Relaxed structures from a DFT study of these cases:
- RuO4 adsorbed on a full inhibitor layer of hexanethiol (bound by HexSH → C6H13S* + ½ H2; 6.1 per nm²) on bare Cu(111)
- the reaction [C6H12S]H* + RuO4 → [C6H12S]ORuO2(OH)* at a full inhibitor layer of hexanethiol (bound by HexSH → C6H13S* + ½ H2; 6.1 per nm²) on bare Cu(111)
- RuO4 adsorbed on a full inhibitor layer of hexanethiol (bound by HexSH → C6H13S* + ½ H2; 6.1 per nm²), less one molecule per cell, on bare Cu(111)

They can include metastable forms and reference structures, such as a clean host or a free molecule. Learned potentials proposed many of the starting structures, and made any amorphous part.

A slab (C48Cu108H104O4RuS8), relaxed in r2SCAN+rVV10 with the first 54 atoms held:
273
Lattice="13.0813 0 0 -6.5407 11.3288 0 0 0 30" pbc="T T F"
Cu 2.907 0 6
Cu 7.267 0 6
Cu 11.628 0 6
Cu 0.727 1.259 6
Cu 5.087 1.259 6
Cu 9.448 1.259 6
Cu -1.454 2.518 6
Cu 2.907 2.518 6
Cu 7.267 2.518 6
Cu 0.727 3.776 6
Cu 5.087 3.776 6
Cu 9.448 3.776 6
Cu -1.454 5.035 6
Cu 2.907 5.035 6
Cu 7.267 5.035 6
Cu -3.634 6.294 6
Cu 0.727 6.294 6
Cu 5.087 6.294 6
Cu -1.454 7.553 6
Cu 2.907 7.553 6
Cu 7.267 7.553 6
Cu -3.634 8.811 6
Cu 0.727 8.811 6
Cu 5.087 8.811 6
Cu -5.814 10.07 6
Cu -1.453 10.07 6
Cu 2.907 10.07 6
Cu 1.454 0 8.056
Cu 5.814 0 8.056
Cu 10.174 0 8.056
Cu -0.727 1.259 8.056
Cu 3.634 1.259 8.056
Cu 7.994 1.259 8.056
Cu 1.454 2.518 8.056
Cu 5.814 2.518 8.056
Cu 10.174 2.518 8.056
Cu -0.727 3.776 8.056
Cu 3.634 3.776 8.056
Cu 7.994 3.776 8.056
Cu -2.907 5.035 8.056
Cu 1.454 5.035 8.056
Cu 5.814 5.035 8.056
Cu -0.727 6.294 8.056
Cu 3.634 6.294 8.056
Cu 7.994 6.294 8.056
Cu -2.907 7.553 8.056
Cu 1.454 7.553 8.056
Cu 5.814 7.553 8.056
Cu -5.087 8.811 8.056
Cu -0.727 8.811 8.056
Cu 3.634 8.811 8.056
Cu -2.907 10.07 8.056
Cu 1.454 10.07 8.056
Cu 5.814 10.07 8.056
Cu 8.708 0.004 10.105
Cu 2.168 1.241 10.091
Cu 6.526 1.243 10.093
Cu 10.883 1.247 10.094
Cu -0.005 2.511 10.084
Cu 4.363 2.51 10.099
Cu 8.72 2.522 10.09
Cu 2.18 3.747 10.13
Cu 6.527 3.781 10.099
Cu 10.895 3.766 10.132
Cu -0.014 5.023 10.099
Cu 4.34 5.024 10.096
Cu 8.707 5.033 10.098
Cu -2.167 6.307 10.107
Cu 2.175 6.275 10.071
Cu 6.533 6.294 10.091
Cu 4.357 7.528 10.125
Cu 8.718 7.541 10.124
Cu -2.184 8.79 10.115
Cu 2.163 8.817 10.105
Cu 6.511 8.799 10.085
Cu 0.001 10.05 10.145
Cu -4.364 10.063 10.092
Cu 4.35 10.057 10.13
Cu -2.177 11.302 10.134
Cu 6.533 11.312 10.118
Cu 0.014 7.53 10.152
Cu 0.752 1.266 12.121
Cu 9.463 1.317 12.137
Cu 11.606 2.516 12.135
Cu 7.213 2.599 12.077
Cu 0.659 3.717 12.136
Cu 5.01 3.761 12.14
Cu 2.928 5.041 12.139
Cu -1.418 5.058 12.145
Cu 7.297 5.091 12.138
Cu -3.609 6.319 12.144
Cu 2.886 7.518 12.062
Cu 7.216 7.521 12.118
Cu -3.583 8.827 12.14
Cu 2.866 10.136 12.133
Cu 7.23 10.057 12.126
Cu -3.71 11.288 12.14
Cu 5.127 1.285 12.151
Cu 2.9 2.488 12.159
Cu 9.386 3.769 12.155
Cu 0.742 6.222 12.178
Cu 5.072 6.277 12.182
Cu -1.385 7.536 12.217
Cu 5.058 8.785 12.164
Cu -1.455 10.077 12.183
Cu 0.67 11.304 12.17
Cu 5.027 11.29 12.166
Cu 0.748 8.786 12.26
O 2.041 8.013 13.74
S 7.872 1.434 13.817
S 7.99 8.743 13.843
S 3.655 1.123 13.9
S 12.368 1.209 13.876
S 1.516 4.752 13.92
S 5.837 4.899 13.917
S 10.18 4.991 13.898
O 4.853 8.444 14.026
O 2.99 10.478 14.021
S -1.553 8.879 14.092
Ru 3.289 8.889 14.817
H 0.621 9.728 14.76
H 10.588 2.209 15.144
H -0.286 5.667 15.233
H 4.073 5.872 15.235
H 8.446 5.994 15.228
H 6.381 9.886 15.19
H 1.912 2.028 15.279
C 11.658 2.099 15.334
H 3.375 3.021 15.346
H -0.967 3.093 15.33
H 1.175 6.679 15.298
H 5.575 6.802 15.343
H -3.116 6.913 15.315
C -0.349 9.672 15.252
C 7.45 9.715 15.317
H -5.104 10.671 15.26
C 3 1.997 15.387
H 6.242 2.201 15.376
C 7.334 2.158 15.416
H 7.709 3.185 15.421
C 0.8 5.658 15.366
C 5.155 5.797 15.384
C 9.528 5.912 15.364
H -0.723 10.695 15.356
H 7.464 0.329 16.545
H -0.504 7.897 16.467
H 7.314 7.959 16.537
O 3.127 8.725 16.505
H 3.099 0.23 16.609
H 11.426 0.371 16.585
C 3.438 1.272 16.644
H 8.929 1.278 16.562
C 11.949 1.335 16.61
C 7.837 1.356 16.601
H 9.447 4.185 16.642
H 2.322 4.858 16.644
C 1.231 4.967 16.647
C 9.901 5.183 16.64
C -0.261 8.957 16.598
C 7.767 8.956 16.588
H -0.061 1.104 16.657
H 4.533 1.229 16.676
H 0.826 3.948 16.672
H 5.063 4.081 16.685
H 6.594 4.934 16.721
H -2.097 5.022 16.665
C 5.508 5.084 16.672
H -4.232 8.8 16.657
H 0.786 8.984 16.921
H -2.189 9.453 17.467
C -1.122 9.544 17.711
H 10.477 2.342 17.83
C 7.262 9.68 17.832
H 6.171 9.781 17.778
H -0.922 10.621 17.79
H -5.416 10.701 17.849
C 2.918 1.946 17.908
H 1.821 1.988 17.88
C 7.399 2 17.913
H 6.309 2.132 17.909
C 11.549 2.116 17.858
H 3.256 2.989 17.933
H -1.023 3.088 17.859
C 0.811 5.726 17.9
H -0.276 5.882 17.89
C 5.053 5.87 17.898
C 9.475 5.949 17.887
H 3.968 6.03 17.859
H 8.392 6.122 17.864
H 1.263 6.725 17.883
H -3.143 6.945 17.876
H 5.493 6.875 17.87
H 7.815 3.015 17.978
H -1.138 7.83 19.023
H 7.361 0.205 19.101
H 11.369 0.402 19.149
C 7.802 1.209 19.149
C 11.879 1.374 19.146
H 7.241 7.95 19.114
H -4.338 8.844 19.145
C -0.826 8.882 19.054
C 7.653 8.967 19.12
H 3.024 0.194 19.152
H -0.129 1.146 19.166
H 8.889 1.057 19.154
C 3.368 1.236 19.176
H 4.465 1.185 19.191
H 0.765 4 19.19
H 4.985 4.172 19.223
H 9.391 4.233 19.186
H 2.292 4.852 19.194
C 1.205 5.005 19.183
H 6.519 5.014 19.221
H -2.148 5.058 19.195
C 5.432 5.176 19.199
C 9.849 5.231 19.176
H 0.262 8.862 19.201
H -2.557 9.58 20.131
C -1.468 9.568 20.252
H -1.161 10.62 20.266
C 7.375 1.893 20.442
H 1.781 1.974 20.422
H 6.291 2.062 20.419
C 11.506 2.15 20.402
H 10.43 2.357 20.393
H -1.087 3.131 20.378
C 0.788 5.751 20.443
H -0.295 5.922 20.415
C 5.013 5.943 20.446
C 9.434 5.992 20.427
H 3.928 6.097 20.428
H 8.349 6.148 20.408
H 1.244 6.748 20.438
H 5.457 6.946 20.417
H -3.205 6.994 20.397
C 7.195 9.693 20.377
H 6.104 9.789 20.36
H -5.497 10.718 20.359
C 2.876 1.909 20.45
H 3.232 2.945 20.468
H 7.826 2.893 20.485
H -1.442 7.876 21.616
C -1.106 8.916 21.579
H 7.276 0.118 21.682
H 2.949 0.162 21.738
H 11.392 0.446 21.741
H 8.828 0.952 21.747
C 7.747 1.104 21.689
C 3.317 1.192 21.719
H -0.125 1.254 21.748
C 11.877 1.424 21.688
C 1.158 5.019 21.726
C 5.418 5.235 21.732
C 9.83 5.292 21.719
H 7.226 7.994 21.731
H -4.358 8.92 21.712
H -0.023 8.913 21.73
C 7.634 9.006 21.663
H 4.407 1.15 21.789
H 0.695 4.029 21.762
H 4.967 4.24 21.789
H 9.367 4.303 21.79
H 2.239 4.876 21.8
H -2.169 5.149 21.776
H 6.503 5.102 21.781
H -1.559 9.444 22.422
H 7.303 9.558 22.545
H 7.433 1.617 22.6
H 2.944 1.697 22.613
H 11.58 1.994 22.57
H 0.834 5.572 22.61
H 5.109 5.793 22.617
H 9.523 5.868 22.595

A slab (C48Cu108H104O4RuS8), relaxed in r2SCAN+rVV10 with the first 54 atoms held:
273
Lattice="13.0813 0 0 -6.5407 11.3288 0 0 0 30" pbc="T T F"
Cu 2.907 0 6
Cu 7.267 0 6
Cu 11.628 0 6
Cu 0.727 1.259 6
Cu 5.087 1.259 6
Cu 9.448 1.259 6
Cu -1.454 2.518 6
Cu 2.907 2.518 6
Cu 7.267 2.518 6
Cu 0.727 3.776 6
Cu 5.087 3.776 6
Cu 9.448 3.776 6
Cu -1.454 5.035 6
Cu 2.907 5.035 6
Cu 7.267 5.035 6
Cu -3.634 6.294 6
Cu 0.727 6.294 6
Cu 5.087 6.294 6
Cu -1.454 7.553 6
Cu 2.907 7.553 6
Cu 7.267 7.553 6
Cu -3.634 8.811 6
Cu 0.727 8.811 6
Cu 5.087 8.811 6
Cu -5.814 10.07 6
Cu -1.453 10.07 6
Cu 2.907 10.07 6
Cu 1.454 0 8.056
Cu 5.814 0 8.056
Cu 10.174 0 8.056
Cu -0.727 1.259 8.056
Cu 3.634 1.259 8.056
Cu 7.994 1.259 8.056
Cu 1.454 2.518 8.056
Cu 5.814 2.518 8.056
Cu 10.174 2.518 8.056
Cu -0.727 3.776 8.056
Cu 3.634 3.776 8.056
Cu 7.994 3.776 8.056
Cu -2.907 5.035 8.056
Cu 1.454 5.035 8.056
Cu 5.814 5.035 8.056
Cu -0.727 6.294 8.056
Cu 3.634 6.294 8.056
Cu 7.994 6.294 8.056
Cu -2.907 7.553 8.056
Cu 1.454 7.553 8.056
Cu 5.814 7.553 8.056
Cu -5.087 8.811 8.056
Cu -0.727 8.811 8.056
Cu 3.634 8.811 8.056
Cu -2.907 10.07 8.056
Cu 1.454 10.07 8.056
Cu 5.814 10.07 8.056
Cu 2.16 1.25 10.091
Cu 6.517 1.249 10.095
Cu 10.886 1.243 10.095
Cu -0.003 2.514 10.09
Cu 4.359 2.523 10.095
Cu 8.718 2.518 10.094
Cu 2.18 3.755 10.137
Cu 6.536 3.763 10.125
Cu 10.898 3.752 10.133
Cu -0.013 5.023 10.091
Cu 4.343 5.029 10.097
Cu 8.705 5.025 10.094
Cu -2.181 6.281 10.078
Cu 2.191 6.29 10.09
Cu 6.537 6.294 10.093
Cu 0.017 7.538 10.125
Cu 4.357 7.538 10.14
Cu 8.717 7.538 10.135
Cu -2.195 8.798 10.098
Cu 2.14 8.799 10.111
Cu 6.506 8.798 10.107
Cu -4.365 10.062 10.1
Cu 0.003 10.056 10.122
Cu 4.349 10.056 10.126
Cu -2.19 11.322 10.113
Cu 2.171 11.326 10.11
Cu 6.535 11.308 10.127
Cu 7.192 0.001 12.137
Cu 0.758 1.283 12.133
Cu 9.483 1.29 12.14
Cu 7.251 2.54 12.141
Cu 11.623 2.506 12.149
Cu 0.687 3.738 12.149
Cu 5.029 3.769 12.146
Cu 9.399 3.752 12.149
Cu -1.409 5.036 12.141
Cu 7.313 5.073 12.135
Cu -3.612 6.298 12.145
Cu 0.745 6.271 12.129
Cu -1.436 7.48 12.092
Cu 2.888 7.541 12.142
Cu 7.221 7.524 12.138
Cu -1.487 10.144 12.121
Cu 2.842 10.102 12.113
Cu 7.244 10.059 12.143
Cu -3.711 11.314 12.137
Cu 5.105 1.318 12.15
Cu 2.907 2.505 12.165
Cu 2.936 5.062 12.153
Cu 5.078 6.29 12.16
Cu -3.561 8.83 12.161
Cu 5.057 8.801 12.224
Cu 5.019 11.283 12.157
Cu 0.647 8.807 12.313
O 2.339 8.846 13.569
S 3.707 1.092 13.936
S -0.676 1.176 13.882
S 8.007 1.229 13.873
S 5.87 4.935 13.895
S 1.451 4.963 13.914
S 10.206 4.967 13.904
S -5.046 8.748 13.866
S -1.115 8.899 13.924
O 4.857 8.753 14.118
Ru 3.386 9.161 15.117
H 2.063 2.297 15.229
H -0.806 3.166 15.215
H 7.748 3.196 15.226
H 4.125 5.883 15.243
H -0.344 5.951 15.181
H 8.564 6.119 15.236
H 5.546 6.933 15.189
H 1.111 6.98 15.198
H 6.477 9.963 15.203
H -0.5 10.802 15.225
H 6.343 2.127 15.337
C -1.229 2.166 15.345
H 10.765 2.23 15.27
H 3.635 3.113 15.255
C 5.213 5.903 15.328
C 0.742 5.96 15.31
H -2.941 6.93 15.286
C -5.548 9.736 15.346
H -4.964 10.659 15.303
C 3.138 2.143 15.35
C 7.436 2.159 15.37
C 9.638 5.961 15.36
H 0.686 9.492 15.421
C -0.381 9.73 15.4
O 3.481 10.801 15.572
O 3.047 7.952 16.279
H 7.281 7.977 16.545
H 0.306 1.369 16.62
C -0.783 1.502 16.632
C 7.997 1.556 16.643
H 9.088 1.627 16.634
C 9.975 5.228 16.644
C 1.19 5.338 16.618
H 2.284 5.299 16.632
C 5.697 5.299 16.63
H 6.794 5.303 16.649
C 7.781 8.95 16.618
H -2.155 9.537 16.584
H 2.987 0.465 16.682
H 7.78 0.485 16.676
H 11.855 0.504 16.681
H 4.556 1.242 16.687
C 3.478 1.445 16.655
H 5.398 4.245 16.685
H 0.842 4.298 16.663
H 9.449 4.266 16.665
H -2.037 4.987 16.657
H -1.049 8.174 16.713
H -4.231 8.741 16.725
C -1.094 9.268 16.653
H 2.002 2.477 17.843
H 10.813 2.488 17.843
H -0.718 3.295 17.837
C 5.159 6.045 17.847
C 0.706 6.102 17.845
H 4.064 6.052 17.817
H -0.391 6.163 17.839
H 1.082 7.13 17.794
H 5.452 7.101 17.793
H 6.183 9.812 17.776
H 6.343 2.139 17.904
C 7.438 2.236 17.89
C -1.188 2.304 17.865
C 3.074 2.251 17.885
H 3.586 3.222 17.877
H 7.636 3.314 17.851
C -3.459 6.037 17.888
H 8.557 6.295 17.871
H -2.919 6.993 17.867
C 7.271 9.69 17.851
C -0.491 9.868 17.918
H -5.395 10.706 17.867
H -0.564 10.962 17.875
H 0.581 9.632 17.957
C 1.168 5.446 19.14
H 2.263 5.372 19.136
H 7.231 7.961 19.134
H -2.24 9.62 19.144
H 2.857 0.555 19.195
H 7.842 0.578 19.204
H 11.764 0.625 19.204
H 4.457 1.268 19.211
H 0.255 1.392 19.176
C 3.388 1.518 19.183
C -0.823 1.603 19.167
C 8.011 1.66 19.179
H 9.1 1.791 19.18
H 9.404 4.346 19.203
H 0.805 4.411 19.173
H 5.356 4.374 19.19
H -2.069 5.034 19.189
C 9.948 5.3 19.18
C 5.64 5.435 19.156
H 6.738 5.446 19.186
H -1.117 8.271 19.211
H -4.369 8.885 19.23
C 7.622 8.986 19.155
C -1.172 9.367 19.183
H 4 6.14 20.349
H 6.004 9.779 20.326
H 6.332 2.185 20.414
C 3.02 2.312 20.429
C 7.423 2.3 20.431
C -1.192 2.402 20.409
H 1.954 2.565 20.392
H 10.818 2.629 20.386
H 3.553 3.27 20.417
H -0.687 3.374 20.377
H 7.604 3.381 20.403
C -3.466 6.103 20.431
C 5.096 6.142 20.39
C 0.714 6.182 20.393
H -0.38 6.262 20.383
H 8.549 6.357 20.421
H -2.934 7.06 20.397
H 1.091 7.211 20.361
H 5.392 7.197 20.361
C 7.097 9.705 20.389
H -5.619 10.739 20.383
H -0.64 11.028 20.434
H 0.505 9.703 20.482
C -0.567 9.934 20.459
C 3.326 1.562 21.718
C -0.848 1.688 21.709
C 7.982 1.717 21.721
H 2.253 5.434 21.731
C 9.954 5.371 21.723
C 1.163 5.506 21.682
C 5.566 5.504 21.69
C 7.497 9.032 21.695
C -1.237 9.406 21.719
H -2.302 9.652 21.722
H 2.782 0.613 21.756
H 7.769 0.647 21.792
H 11.723 0.724 21.772
H 4.392 1.329 21.796
H 0.226 1.494 21.781
H 9.068 1.837 21.767
H 9.411 4.424 21.792
H 0.767 4.489 21.754
H 5.245 4.46 21.753
H -2.06 5.14 21.777
H 6.658 5.512 21.76
H 7.105 8.013 21.751
H -1.147 8.318 21.784
H -4.497 8.966 21.783
H 3.045 2.142 22.599
H 7.555 2.204 22.6
H -1.139 2.279 22.58
H -3.385 5.968 22.6
H 5.172 6.027 22.564
H 0.826 6.057 22.563
H 7.122 9.581 22.561
H -0.796 9.833 22.622
